Relaxed crystal structures

BiCuSeCl2 (Pnma), relaxed in r2SCAN+rVV10:
{"group": "Pnma", "cell": {"a": 8.71, "b": 4.032, "c": 13.023}, "sites": [["Cu", "4c", 0.038, 0.25, 0.2978], ["Bi", "4c", 0.2698, 0.25, 0.5487], ["Se", "4c", 0.2596, 0.25, 0.194], ["Cl", "4c", 0.0637, 0.75, 0.402], ["Cl", "4c", 0.4386, 0.75, 0.399]]}

BiCuSCl2 (Cmcm), relaxed in r2SCAN+rVV10:
{"group": "Cmcm", "cell": {"a": 4.015, "b": 12.544, "c": 8.481}, "sites": [["Cu", "4a", 0, 0, 0], ["Bi", "4c", 0, 0.2938, 0.25], ["S", "4c", 0, 0.9364, 0.25], ["Cl", "8f", 0.5, 0.1464, 0.0625]]}

NaCuCl2 (R-3m), relaxed in r2SCAN+rVV10:
{"group": "R-3m", "cell": {"a": 4.018, "c": 21.393}, "sites": [["Cu", "3a", 0, 0, 0], ["Na", "3b", 0, 0, 0.5], ["Cl", "6c", 0, 0, 0.0979]]}

CuCl (Cmme), relaxed in r2SCAN+rVV10:
{"group": "Cmme", "cell": {"a": 5.415, "b": 5.417, "c": 5.728}, "sites": [["Cu", "4c", 0, 0, 0], ["Cl", "4g", 0, 0.25, 0.2892]]}

RbCuCl2 (C2/m), relaxed in r2SCAN+rVV10:
{"group": "C2/m", "cell": {"a": 5.706, "b": 5.627, "c": 7.391, "beta": 114.03}, "sites": [["Rb", "2a", 0, 0, 0], ["Cu", "2c", 0, 0, 0.5], ["Cl", "4i", 0.6348, 0, 0.2632]]}

CuHgSCl (Pbam), relaxed in r2SCAN+rVV10:
{"group": "Pbam", "cell": {"a": 6.983, "b": 12.351, "c": 3.982}, "sites": [["Hg", "4g", 0.8985, 0.2485, 0], ["S", "4g", 0.6504, 0.3846, 0], ["Cu", "4h", 0.689, 0.4602, 0.5], ["Cl", "4h", 0.1577, 0.3797, 0.5]]}

CuHgSCl (P2/m), relaxed in r2SCAN+rVV10:
{"group": "P2/m", "cell": {"a": 6.977, "b": 3.991, "c": 6.317, "beta": 102.78}, "sites": [["Hg", "1a", 0, 0, 0], ["Hg", "1d", 0.5, 0, 0], ["S", "2m", 0.3027, 0, 0.2701], ["Cu", "2n", 0.2948, 0.5, 0.421], ["Cl", "2n", 0.7953, 0.5, 0.2577]]}

CuHgSCl (P2/m), relaxed in r2SCAN:
{"group": "P2/m", "cell": {"a": 7.047, "b": 4.014, "c": 6.372, "beta": 102.06}, "sites": [["Hg", "1a", 0, 0, 0], ["Hg", "1d", 0.5, 0, 0], ["S", "2m", 0.2985, 0, 0.2652], ["Cu", "2n", 0.291, 0.5, 0.4156], ["Cl", "2n", 0.7898, 0.5, 0.2602]]}

CuCdSCl (P2/m), relaxed in r2SCAN+rVV10:
{"group": "P2/m", "cell": {"a": 6.803, "b": 4.004, "c": 6.224, "beta": 99.24}, "sites": [["Cd", "1a", 0, 0, 0], ["Cd", "1d", 0.5, 0, 0], ["S", "2m", 0.2915, 0, 0.2897], ["Cu", "2n", 0.2996, 0.5, 0.436], ["Cl", "2n", 0.7775, 0.5, 0.2101]]}

Cu2HgSCl2 (C2/m), relaxed in r2SCAN+rVV10:
{"group": "C2/m", "cell": {"a": 19.324, "b": 3.944, "c": 6.871, "beta": 106.62}, "sites": [["Hg", "2a", 0, 0, 0], ["Hg", "2c", 0, 0, 0.5], ["S", "4i", 0.0912, 0, 0.3219], ["Cu", "4i", 0.6426, 0, 0.3333], ["Cl", "4i", 0.7502, 0, 0.2565], ["Cu", "4i", 0.307, 0, 0.2576], ["Cl", "4i", 0.4117, 0, 0.1848]]}

Cu3Hg2S2Cl3 (C2/m), relaxed in r2SCAN+rVV10:
{"group": "C2/m", "cell": {"a": 31.933, "b": 3.962, "c": 6.922, "beta": 105.1}, "sites": [["Hg", "4i", 0.1008, 0, 0.0208], ["Hg", "4i", 0.1008, 0, 0.5216], ["S", "4i", 0.1551, 0, 0.3347], ["S", "4i", 0.0464, 0, 0.7069], ["Cu", "4i", 0.6856, 0, 0.3436], ["Cu", "4i", 0.2838, 0, 0.2537], ["Cu", "4i", 0.5156, 0, 0.709], ["Cl", "4i", 0.7503, 0, 0.2576], ["Cl", "4i", 0.3466, 0, 0.1714], ["Cl", "4i", 0.5486, 0, 0.2145]]}

Cu3Hg2S2Cl3 (C2/m), relaxed in r2SCAN+rVV10:
{"group": "C2/m", "cell": {"a": 31.004, "b": 3.956, "c": 6.925, "beta": 95.26}, "sites": [["Hg", "4i", 0.1002, 0, 0.1428], ["Hg", "4i", 0.1016, 0, 0.6443], ["S", "4i", 0.1551, 0, 0.4131], ["S", "4i", 0.0465, 0, 0.8686], ["Cu", "4i", 0.6856, 0, 0.3955], ["Cu", "4i", 0.2836, 0, 0.2259], ["Cu", "4i", 0.5157, 0, 0.8162], ["Cl", "4i", 0.7497, 0, 0.2561], ["Cl", "4i", 0.3464, 0, 0.0955], ["Cl", "4i", 0.5484, 0, 0.3633]]}

Cu3Hg2S2Cl3 (Imm2), relaxed in r2SCAN+rVV10:
{"group": "Imm2", "cell": {"a": 20.119, "b": 3.925, "c": 5.46}, "sites": [["Cu", "2a", 0, 0, 0], ["Cl", "2b", 0, 0.5, 0.2321], ["Cu", "4c", 0.5932, 0, -0.0018], ["Cl", "4c", 0.0897, 0, 0.7305], ["Hg", "4c", 0.2221, 0, 0.0054], ["S", "4c", 0.6786, 0, 0.7458]]}
